Relaxed structures from a DFT study of a Ge vacancy near the interface of SiO2 on relaxed Si0.75Ge0.25(001)

They can include metastable forms and reference structures, such as a clean host or a free molecule. Learned potentials proposed many of the starting structures, and made any amorphous part.

A periodic cell (Ge47H8O144Si224, charge -3, net moment 1 μB), relaxed in HSE06:
423
Lattice="10.9898 10.9898 0 -10.9898 10.9898 0 0.0872 0.6446 30.3031" pbc="T T T"
O -0.398 5.262 0.144
H -8.285 8.326 0.067
H 2.711 8.32 0.058
O -0.403 16.256 0.148
O -0.087 0.346 0.339
O -0.072 11.333 0.336
O -5.69 9.093 0.434
O 5.295 9.092 0.446
O -7.475 10.915 0.42
O 3.513 10.915 0.425
Ge 1.712 7.298 0.59
Ge -4.388 12.183 0.572
Ge 6.601 12.174 0.576
Ge 1.704 18.29 0.593
Si 4.688 4.703 0.745
Si 4.688 15.681 0.743
Si 0.952 1.508 0.845
Si -4.418 6.241 0.773
Si -1.123 10.176 0.832
Si 9.856 10.173 0.833
Si -4.419 17.24 0.779
Si -1.493 4.353 0.926
Si 0.96 12.497 0.85
Si -1.497 15.347 0.932
Si -5.221 8.215 1.75
Si 5.759 8.215 1.768
Si -8.26 11.373 1.827
Si 2.733 11.363 1.838
Si 2.87 5.683 1.931
Si 2.867 16.667 1.921
Si 0.104 8.48 1.975
Si -5.409 13.884 1.97
Si 5.574 13.868 1.974
Si 0.087 19.467 1.975
Si -2.788 11.189 2.083
Si 8.192 11.177 2.093
Si -0.156 2.957 2.201
Si -0.157 13.945 2.198
Si -2.78 5.642 2.301
Si -2.789 16.629 2.307
Si -6.795 7.104 3.249
Si 1.445 4.314 3.303
Si 4.202 7.094 3.272
Si -4.049 9.648 3.29
Si 6.938 9.64 3.315
Si -9.462 9.816 3.26
Si 1.545 9.804 3.28
Si -6.86 12.59 3.292
Si 4.138 12.563 3.313
Si 1.442 15.306 3.296
Si -1.304 7.13 3.368
Si -1.324 18.123 3.373
Si -1.469 12.547 3.506
Si 9.52 12.541 3.497
Si -4.077 15.131 3.508
Si 6.915 15.127 3.488
Ge -5.477 11.102 4.615
Si 2.805 2.965 4.703
Ge -5.495 5.646 4.693
Ge 5.496 5.642 4.73
Ge 0.07 5.686 4.716
Si 2.861 8.438 4.7
Si -8.143 8.453 4.669
Ge 5.486 11.047 4.668
Ge -10.936 11.124 4.689
Ge 0.065 11.126 4.685
Si 2.792 13.937 4.69
Ge 0.041 16.661 4.701
Si -2.656 8.444 4.753
Si 8.306 8.418 4.785
Si -2.73 2.891 4.906
Si -2.72 13.888 4.921
Ge 1.426 1.575 6.09
Si -1.322 4.305 6.134
Ge -4.056 7.039 6.099
Ge 1.498 7.06 6.136
Si -6.838 9.795 6.083
Si -1.304 9.782 6.135
Ge 1.442 12.547 6.105
Si 4.122 15.281 6.111
Ge 1.443 18.082 6.083
Si -1.321 20.766 6.132
Si 4.13 4.284 6.154
Si 4.19 9.688 6.181
Ge -4.144 12.485 6.17
Ge 6.862 12.451 6.158
Si -1.33 15.308 6.167
Ge -4.055 17.998 6.166
Si -5.461 8.45 7.449
Si 0.026 2.932 7.481
Si -2.685 5.661 7.495
Si 0.062 8.427 7.495
Si -2.67 11.148 7.491
Si 2.822 11.12 7.474
Si 8.287 11.1 7.515
Si -8.174 11.172 7.471
Si 0.045 13.923 7.479
Si 5.489 13.904 7.479
Si -5.43 13.974 7.534
Si 2.787 16.662 7.472
Si 0.028 19.412 7.504
Si 2.857 5.676 7.572
Si 5.483 8.266 7.625
Si -2.732 16.579 7.568
Si 1.423 4.273 8.803
Si -6.84 7.079 8.793
Si -1.345 7.067 8.831
Si 6.926 9.702 8.835
Si -9.552 9.794 8.817
Si -4.069 9.792 8.808
Si 4.138 12.537 8.837
Si 9.641 12.539 8.813
Si -6.856 12.608 8.814
Si -1.341 12.575 8.833
Si 1.426 15.28 8.819
Si 6.924 15.251 8.809
Si -1.387 18.054 8.835
Si 1.484 9.742 8.852
Si -4.252 15.443 8.997
Si 4.317 6.725 9.163
Si -2.724 13.994 10.107
Si 2.853 3.039 10.199
Ge 0.029 5.648 10.183
Si 2.872 8.344 10.183
Si -8.178 8.44 10.187
Si -2.717 8.449 10.171
Ge 5.538 11.127 10.188
Ge -5.448 11.212 10.174
Ge 0.065 11.16 10.179
Si 2.798 13.934 10.182
Si 8.306 13.911 10.185
Ge -0.002 16.636 10.178
Ge 5.516 16.655 10.158
Ge 0.051 22.166 10.207
Si -2.77 19.35 10.253
Si 4.276 4.656 11.222
Ge -4.357 17.806 11.296
Si -1.372 9.809 11.534
Si -1.378 20.754 11.52
Si -1.35 4.275 11.582
Ge 1.426 7.048 11.596
Ge -4.087 7.074 11.577
Si 4.172 9.744 11.585
Si -6.817 9.814 11.55
Ge -9.513 12.638 11.579
Ge 1.441 12.591 11.617
Ge 6.94 12.556 11.603
Ge -4.051 12.658 11.58
Si -1.395 15.278 11.58
Si 4.143 15.287 11.563
Ge 1.426 18.023 11.566
Si -5.501 14.193 12.766
Si -2.779 16.735 12.826
Si 2.838 5.596 12.889
Si -2.715 5.655 12.922
Si -0.044 8.418 12.872
Si 5.561 8.358 12.897
Si -8.123 11.217 12.916
Si -2.678 11.198 12.921
Si 2.864 11.168 12.925
Si 5.544 13.996 12.939
Si -0.02 19.408 12.87
Si 0.05 2.984 12.987
Si -5.498 8.448 12.954
Si 8.335 11.137 12.952
Si 0.02 13.986 12.972
Si 2.785 16.61 12.966
Si 1.369 9.79 14.117
Si 1.391 20.794 14.099
Si 4.069 7.076 14.241
Si 6.955 9.715 14.239
Si -4.018 9.774 14.239
Si -6.72 12.71 14.166
Si -1.362 17.981 14.217
Si -1.354 7.004 14.26
Si -1.345 12.605 14.295
Si 4.248 12.587 14.277
Si 9.659 12.587 14.29
Si -4.122 15.441 14.264
Si 6.87 15.393 14.334
Si 4.069 18.063 14.284
Si 1.465 4.311 14.366
Si 1.43 15.272 14.397
Si 2.635 8.423 15.534
Ge -5.311 11.261 15.545
Si 2.641 19.443 15.544
Si -2.669 8.4 15.619
Ge 0.073 11.161 15.596
Ge 5.686 11.165 15.619
Si -2.732 14.043 15.567
Si 8.284 14.003 15.602
Si -2.649 19.37 15.614
Ge 0.089 22.144 15.592
Ge 5.459 5.843 15.728
Si 2.821 13.831 15.711
Si -8.152 13.855 15.681
Ge 0.06 5.741 15.763
Ge 0.045 16.745 15.754
Ge 5.459 16.818 15.76
Ge -7.218 10.211 16.616
Ge 3.741 10.159 16.664
Si -0.879 9.362 16.808
Si 2.011 11.827 16.803
Si -8.962 11.852 16.775
Si -0.871 20.347 16.804
Si 0.858 7.715 16.936
Si 0.866 18.704 16.937
Si -3.882 12.604 16.956
Si 7.102 12.574 16.977
Si 4.19 15.237 17.042
Si -6.787 15.255 17.025
Ge -1.238 4.148 17.129
Si -4.105 7.261 17.107
Si 6.884 7.256 17.096
Ge -1.254 15.151 17.11
H -0.238 3.09 17.612
H -0.258 14.085 17.586
O -2.67 11.989 17.919
O 8.324 11.986 17.94
O -3.452 6.141 18.086
H -6.986 9.835 18.072
H 3.921 9.768 18.124
O -3.472 17.127 18.096
O 3.279 5.062 18.179
O -4.684 8.393 18.169
O 6.316 8.4 18.158
Si -5.531 13.646 18.208
Si 5.454 13.63 18.219
O 3.277 16.05 18.189
O -1.278 9.795 18.362
O -9.14 11.699 18.447
O -1.259 20.786 18.36
O 1.833 11.691 18.475
O 1.075 7.599 18.598
O -6.651 12.518 18.633
O 4.328 12.505 18.637
O 1.084 18.585 18.599
Si -2.265 5.406 18.888
Si -2.27 16.401 18.881
Si -2.171 10.952 19.042
Si 8.833 10.941 19.051
O 0.871 5.112 19.305
O 0.865 16.099 19.307
O 2.233 2.964 19.413
Si 2.365 4.537 19.401
O -1.248 6.555 19.45
Si -8.085 12.507 19.367
Si 2.898 12.504 19.381
O 2.233 13.953 19.418
Si 2.358 15.526 19.409
O -1.25 17.553 19.435
Si 0.352 6.603 19.642
Si -4.537 9.062 19.628
Si 6.462 9.053 19.623
O 6.03 14.145 19.649
O -4.945 14.151 19.639
Si 0.349 17.593 19.639
O -3.515 10.302 19.671
O 7.494 10.285 19.682
O -2.943 4.717 20.205
O -5.988 9.584 20.16
O 5.015 9.584 20.16
O -1.288 11.689 20.207
O 9.714 11.686 20.212
O -2.93 15.708 20.206
O -4.013 7.991 20.745
O 6.977 7.976 20.739
Si -4.378 15.193 20.704
Si 6.602 15.191 20.708
O 2.965 4.936 20.84
O 2.957 15.927 20.849
O 3.801 7.388 20.892
O -7.824 12.036 20.885
O 3.166 12.043 20.899
O -5.453 16.39 20.863
O 5.53 16.39 20.863
O 3.796 18.378 20.898
O 0.736 6.919 21.18
O 0.729 17.907 21.179
Si 4.11 5.892 21.408
Si -6.79 8.872 21.377
Si 4.208 8.871 21.373
Si 4.104 16.881 21.413
Si -0.703 11.323 21.672
Si 10.294 11.326 21.679
O -8.104 9.669 21.846
O 2.893 9.668 21.843
O -0.999 9.757 21.894
O -10.101 11.513 21.921
O 0.885 11.497 21.914
O -0.98 20.748 21.902
Si -8.521 11.222 22.079
Si 2.466 11.217 22.084
O -4.216 14.418 22.107
O 6.767 14.418 22.111
Si -4.252 8.043 22.346
Si 6.743 8.038 22.34
O -5.716 8.706 22.602
O 5.279 8.701 22.6
Si 0.434 6.657 22.736
Si 0.432 17.646 22.737
O -1.478 12.168 22.806
O 9.509 12.167 22.808
O -4.133 6.558 22.942
O -4.122 17.546 22.945
O 4.033 5.846 23.018
O 4.032 16.835 23.024
O -0.068 5.172 23.144
O -0.857 7.518 23.135
O -3.152 8.936 23.097
O 7.841 8.94 23.082
O -0.066 16.161 23.149
O -0.859 18.505 23.138
Si -1.548 8.948 23.162
Si -1.546 19.938 23.161
O -7.981 11.624 23.549
O 1.751 6.994 23.624
O 3.002 11.618 23.556
Si -4.61 14.075 23.626
Si 6.375 14.073 23.631
O 1.751 17.985 23.622
O -5.95 13.201 23.739
O 5.034 13.2 23.742
Si 3.094 6.327 24.244
Si -1.888 12.846 24.209
Si 9.099 12.847 24.21
O -3.456 13.154 24.245
O 7.53 13.152 24.248
Si 3.09 17.317 24.248
O -1.066 3.207 24.389
Si -3.951 5.878 24.395
O -1.06 14.194 24.391
O -4.762 15.468 24.443
O 6.226 15.467 24.446
Si -3.946 16.867 24.398
Si -0.952 4.796 24.452
O -2.394 5.516 24.549
Si -0.949 15.783 24.458
O -1.158 9.558 24.568
Si -7.031 12.388 24.614
Si 3.952 12.386 24.617
O -2.39 16.502 24.557
O -1.168 20.544 24.573
O 2.769 5.044 25.152
O 3.887 7.399 25.157
O 2.763 16.035 25.155
O 3.882 18.388 25.161
O -7.928 13.461 25.41
O 3.054 13.461 25.409
O -4.517 6.931 25.496
O -1.592 11.925 25.492
O 9.399 11.927 25.492
O -4.513 17.922 25.497
O -6.343 11.427 25.735
O 4.644 11.431 25.74
O -0.175 5.204 25.799
Si -0.938 10.501 25.816
O -0.173 16.186 25.807
Si -0.941 21.49 25.817
O 0.659 10.632 26.009
O 0.656 21.618 26.006
Si 3.161 3.876 26.181
Si -5.87 7.518 26.206
Si 5.123 7.52 26.203
Si 3.157 14.865 26.182
O -5.769 9.062 26.679
O 5.224 9.064 26.675
O -6.388 15.083 26.873
O 4.601 15.079 26.869
Si -6.502 10.465 27.048
O -1.599 9.86 27.145
Si 4.488 10.464 27.05
O -1.603 20.852 27.145
O -8.087 10.243 27.28
O 2.904 10.241 27.283
O 2.159 3.863 27.418
Si -0.424 5.119 27.386
Si -9.563 10.841 27.41
Si 1.429 10.841 27.413
O 2.16 14.853 27.423
Si -0.423 16.106 27.394
O 4.871 6.615 27.517
O 4.873 17.6 27.519
O -1.918 5.627 27.745
O -9.636 12.402 27.744
O 1.358 12.402 27.75
O -1.917 16.617 27.751
O -0.277 3.588 27.939
O -0.273 14.577 27.953
Si -5.852 16.085 28.024
Si 5.139 16.078 28.02
O 0.666 6.117 28.06
O -4.289 15.707 28.147
O 6.702 15.699 28.142
O 0.666 17.107 28.065
Si 1.173 2.919 28.252
Si 1.178 13.909 28.261
O 0.623 10.01 28.535
O -5.943 11.073 28.455
O 5.047 11.068 28.461
O 0.62 21.003 28.535
Si -0.933 9.531 28.582
Si -0.937 20.523 28.582
Si -3.044 5.417 28.882
O -0.891 7.975 28.94
Si -3.046 16.413 28.888
O -0.893 18.967 28.939
Si 0.305 6.965 29.402
Si 0.301 17.956 29.404
O -6.558 15.931 29.467
O 4.436 15.92 29.465
O -3.613 6.792 29.555
H -3.599 13.358 29.632
H 7.395 13.353 29.641
O -3.613 17.79 29.56
O -1.74 10.301 29.738
O 9.242 10.303 29.735
O 1.534 2.969 29.812
O 1.549 13.956 29.819
O -2.433 4.459 30.05
Si -5.921 11.197 30.108
Si 5.066 11.192 30.113
O -2.437 15.452 30.054
